Relaxed structures: P-62m TaN(10-11) on Pm-3m CsPbF3(100)

4 cells of TaN(10-11) on 5 of CsPbF3(100), with [10-1-2] along [012]; the film is strained by +3.4% and +0.3% in the plane and −0.7% along its normal. The learned potential PET-MAD placed the film on the substrate, for up to three pairs of terminations. DFT then relaxed up to 6 Å on each side of the interface, with the rest of the substrate held and the rest of the film rigid, and the same atoms of each slab alone.

The interface (20 Cs, 60 F, 60 N, 20 Pb and 60 Ta atoms), relaxed in r2SCAN+rVV10:
220
Lattice="4.8015 9.603 0 -9.603 4.8015 0 0 0 43.2" pbc="T T F"
Pb -2.411 2.399 6.609
Pb -7.212 7.2 6.609
Pb -2.411 7.2 6.609
Pb 2.391 7.2 6.609
Pb -2.411 12.002 6.609
F -0.001 2.4 7.019
F -7.214 4.804 7.018
F -2.412 4.804 7.018
F 2.389 4.804 7.018
F -4.802 7.201 7.019
F -0.001 7.201 7.019
F -2.412 9.605 7.018
F 2.389 9.605 7.018
F -4.802 12.003 7.019
F -0.001 12.003 7.019
F -2.404 2.399 8.817
F -7.206 7.201 8.817
F -2.404 7.201 8.817
F 2.397 7.201 8.817
F -2.404 12.002 8.817
Cs -4.807 4.801 8.957
Cs -0.005 4.801 8.957
Cs -4.807 9.602 8.957
Cs -0.005 9.602 8.957
Cs 4.796 9.602 8.957
F -4.801 2.401 11.307
Pb -2.401 2.401 11.307
F 0 2.401 11.307
F -7.202 4.801 11.307
F -2.401 4.801 11.307
F 2.401 4.801 11.307
Pb -7.202 7.202 11.307
F -4.801 7.202 11.307
Pb -2.401 7.202 11.307
F 0 7.202 11.307
Pb 2.401 7.202 11.307
F -2.401 9.603 11.307
F 2.401 9.603 11.307
F -4.801 12.004 11.307
Pb -2.401 12.004 11.307
Cs 0 0 13.708
F -2.401 2.401 13.708
Cs -4.801 4.801 13.708
Cs 0 4.801 13.708
F -7.202 7.202 13.708
F -2.401 7.202 13.708
F 2.401 7.202 13.708
Cs -4.801 9.603 13.708
Cs 0 9.603 13.708
F -2.401 12.004 13.708
F -4.801 2.401 16.109
Pb -2.401 2.401 16.109
F 0 2.401 16.109
F -7.202 4.801 16.109
F -2.401 4.801 16.109
F 2.401 4.801 16.109
Pb -7.202 7.202 16.109
F -4.801 7.202 16.109
Pb -2.401 7.202 16.109
F 0 7.202 16.109
Pb 2.401 7.202 16.109
F -2.401 9.603 16.109
F 2.401 9.603 16.109
F -4.801 12.004 16.109
Pb -2.401 12.004 16.109
Cs 0 0 18.509
F -2.401 2.401 18.509
Cs -4.801 4.801 18.509
Cs 0 4.801 18.509
F -7.202 7.202 18.509
F -2.401 7.202 18.509
F 2.401 7.202 18.509
Cs -4.801 9.603 18.509
Cs 0 9.603 18.509
F -2.401 12.004 18.509
F -0.01 11.988 20.197
F -7.139 4.826 20.428
F -2.338 4.78 20.447
F -0.118 7.207 20.368
F -0.036 2.393 20.469
F 2.346 4.783 20.477
F -4.864 7.3 20.47
F -2.29 9.542 20.48
F 2.47 9.595 20.488
F -5.002 11.898 20.552
Pb -2.444 2.42 20.785
Pb -7.249 7.136 20.777
Pb -2.389 7.245 20.787
Pb 2.3 7.188 20.764
Pb -2.253 12.005 20.87
Cs -5.007 9.715 22.731
Cs -4.644 5.091 22.791
F -1.01 12.235 22.755
Cs 0.198 9.741 22.89
Cs 0.1 4.626 22.988
Cs -4.847 13.79 22.95
F -2.648 3.042 23.705
F -7.368 5.49 23.712
F 2.188 6.633 23.669
F -2.557 8.897 23.773
N -2.73 5.483 25.231
N -7.549 7.92 25.233
N 2.069 9.093 25.239
N -2.776 11.465 25.228
Ta -2.599 3.512 25.685
Ta -7.393 5.957 25.68
Ta 2.204 7.126 25.675
Ta -2.594 9.524 25.699
N 0.693 5.511 26.054
Ta -1.173 6.29 26.139
N -4.103 7.91 26.079
N 0.691 11.508 26.061
Ta -1.178 12.277 26.105
N -4.106 13.921 26.055
Ta -5.968 8.684 26.157
Ta 3.627 9.893 26.162
Ta 0.348 3.441 26.432
Ta -4.444 5.849 26.422
Ta 0.355 9.444 26.44
Ta -4.453 11.838 26.41
N -6.244 4.563 26.944
N -1.452 2.177 26.975
N -1.443 8.175 26.974
N -6.251 10.573 26.968
N -3.474 4.136 27.535
N -8.279 6.538 27.537
N 1.329 7.735 27.535
N -3.48 10.136 27.544
Ta -8.144 4.434 28.049
Ta -3.351 2.037 28.061
Ta 1.453 5.636 28.056
Ta -3.345 8.035 28.068
N 0.005 4.045 28.473
Ta -1.85 4.968 28.488
N -4.798 6.442 28.469
Ta -6.653 7.366 28.49
Ta 2.951 8.569 28.49
N 0.004 10.047 28.473
Ta -1.851 10.973 28.482
N -4.796 12.448 28.464
Ta -0.387 1.939 28.847
Ta -5.191 4.339 28.837
Ta -0.385 7.939 28.848
Ta -5.19 10.345 28.845
N -2.154 6.772 29.416
N -6.958 9.175 29.415
N 2.645 10.376 29.417
N -2.154 12.776 29.409
N -4.182 2.72 29.946
N -8.981 5.118 29.943
N 0.621 6.319 29.947
N -4.182 8.719 29.949
Ta 0.744 4.194 30.478
Ta -4.059 6.591 30.479
Ta 0.743 10.196 30.48
Ta -4.058 12.597 30.475
N -0.732 2.627 30.881
Ta -2.566 3.55 30.88
N -5.534 5.027 30.881
Ta -7.367 5.95 30.88
Ta 2.236 7.151 30.88
N -0.732 8.629 30.881
Ta -2.566 9.552 30.88
N -5.534 11.029 30.881
Ta -1.095 6.519 31.28
Ta -5.896 8.92 31.28
Ta 3.706 10.12 31.28
Ta -1.095 12.521 31.28
N -2.873 5.333 31.817
N -7.675 7.734 31.817
N 1.928 8.934 31.817
N -2.873 11.335 31.817
N -0.092 4.889 32.36
N -4.894 7.29 32.36
N -0.092 10.891 32.36
N -4.894 13.292 32.36
Ta 0.021 2.774 32.917
Ta -4.781 5.175 32.917
Ta 0.021 8.776 32.917
Ta -4.781 11.177 32.917
N -1.414 1.191 33.305
Ta -3.275 2.084 33.307
N -6.215 3.591 33.305
Ta -8.077 4.485 33.307
Ta 1.526 5.685 33.307
N -1.414 7.192 33.305
Ta -3.275 8.086 33.307
N -6.215 9.593 33.305
Ta -1.808 5.082 33.691
Ta -6.61 7.482 33.691
Ta 2.993 8.683 33.691
Ta -1.808 11.084 33.691
N -3.58 3.91 34.2
N -8.381 6.311 34.2
N 1.222 7.511 34.2
N -3.58 9.912 34.2
N -0.754 3.465 34.832
N -5.555 5.866 34.832
N -0.754 9.467 34.832
N -5.555 11.868 34.832
Ta -0.761 1.234 35.339
Ta -5.562 3.635 35.339
Ta -0.761 7.236 35.339
Ta -5.562 9.637 35.339
Ta 0.889 4.395 35.687
Ta -3.912 6.795 35.687
Ta 0.889 10.396 35.687
Ta -3.912 12.797 35.687
N -2.208 5.715 35.782
N -7.01 8.115 35.782
N 2.593 9.316 35.782
N -2.208 11.716 35.782
Ta -2.613 3.598 35.953
Ta -7.414 5.999 35.953
Ta 2.188 7.199 35.953
Ta -2.613 9.6 35.953
N -4.204 2.567 36.544
N -9.005 4.968 36.544
N 0.598 6.168 36.544
N -4.204 8.569 36.544

The strained slab of P-62m TaN(10-11) alone (60 N and 60 Ta atoms), relaxed in r2SCAN+rVV10:
120
Lattice="4.8015 9.603 0 -9.603 4.8015 0 0 0 25.6" pbc="T T F"
N -2.793 5.451 7.159
N -7.595 7.852 7.159
N 2.008 9.053 7.159
N -2.793 11.453 7.159
Ta -2.649 3.56 7.704
Ta -7.451 5.96 7.704
Ta 2.152 7.161 7.704
Ta -2.649 9.562 7.704
N 0.68 5.53 7.958
Ta -1.203 6.283 8.023
N -4.121 7.931 7.958
Ta -6.005 8.684 8.023
Ta 3.598 9.884 8.023
N 0.68 11.532 7.958
Ta -1.203 12.285 8.024
N -4.121 13.932 7.958
Ta 0.316 3.459 8.317
Ta -4.485 5.86 8.318
Ta 0.316 9.461 8.317
Ta -4.485 11.861 8.317
N -1.458 2.15 8.894
N -6.259 4.55 8.893
N -1.458 8.152 8.894
N -6.259 10.552 8.894
N -3.49 4.131 9.476
N -8.292 6.532 9.476
N 1.311 7.732 9.476
N -3.49 10.133 9.476
Ta -3.36 2.011 9.981
Ta -8.162 4.412 9.981
Ta 1.441 5.612 9.981
Ta -3.36 8.013 9.981
N -0.008 4.03 10.379
Ta -1.856 4.962 10.401
N -4.81 6.431 10.379
Ta -6.658 7.363 10.401
Ta 2.945 8.563 10.401
N -0.008 10.032 10.379
Ta -1.856 10.964 10.401
N -4.81 12.433 10.379
Ta -0.406 1.932 10.764
Ta -5.208 4.332 10.764
Ta -0.406 7.934 10.764
Ta -5.208 10.334 10.764
N -2.168 6.762 11.333
N -6.97 9.163 11.333
N 2.633 10.363 11.333
N -2.168 12.764 11.333
N -4.198 2.705 11.864
N -8.999 5.106 11.864
N 0.604 6.307 11.864
N -4.198 8.707 11.864
Ta 0.727 4.182 12.396
Ta -4.075 6.583 12.396
Ta 0.727 10.184 12.396
Ta -4.075 12.585 12.396
N -0.748 2.614 12.799
Ta -2.581 3.537 12.798
N -5.55 5.015 12.799
Ta -7.383 5.938 12.798
Ta 2.22 7.138 12.798
N -0.748 8.616 12.799
Ta -2.581 9.539 12.798
N -5.55 11.017 12.799
Ta -1.111 6.507 13.198
Ta -5.912 8.908 13.198
Ta 3.691 10.108 13.198
Ta -1.111 12.509 13.198
N -2.889 5.321 13.735
N -7.691 7.721 13.735
N 1.912 8.922 13.735
N -2.889 11.322 13.735
N -0.108 4.877 14.278
N -4.909 7.278 14.278
N -0.108 10.879 14.278
N -4.909 13.279 14.278
Ta 0.005 2.762 14.835
Ta -4.796 5.163 14.835
Ta 0.005 8.764 14.835
Ta -4.796 11.165 14.835
N -1.43 1.178 15.223
Ta -3.291 2.071 15.225
N -6.231 3.579 15.223
Ta -8.092 4.472 15.225
Ta 1.511 5.673 15.225
N -1.43 7.18 15.223
Ta -3.291 8.073 15.225
N -6.231 9.581 15.223
Ta -1.824 5.069 15.608
Ta -6.625 7.47 15.608
Ta 2.978 8.67 15.608
Ta -1.824 11.071 15.608
N -3.595 3.898 16.118
N -8.397 6.299 16.118
N 1.206 7.499 16.118
N -3.595 9.9 16.118
N -0.769 3.453 16.75
N -5.571 5.854 16.75
N -0.769 9.455 16.75
N -5.571 11.856 16.75
Ta -0.777 1.222 17.257
Ta -5.578 3.623 17.257
Ta -0.777 7.224 17.257
Ta -5.578 9.624 17.257
Ta 0.874 4.382 17.605
Ta -3.928 6.783 17.605
Ta 0.874 10.384 17.605
Ta -3.928 12.785 17.605
N -2.224 5.702 17.701
N -7.026 8.103 17.701
N 2.577 9.303 17.701
N -2.224 11.704 17.701
Ta -2.629 3.586 17.871
Ta -7.43 5.986 17.871
Ta 2.173 7.187 17.871
Ta -2.629 9.587 17.871
N -4.219 2.554 18.462
N -9.021 4.955 18.462
N 0.582 6.156 18.462
N -4.219 8.556 18.462
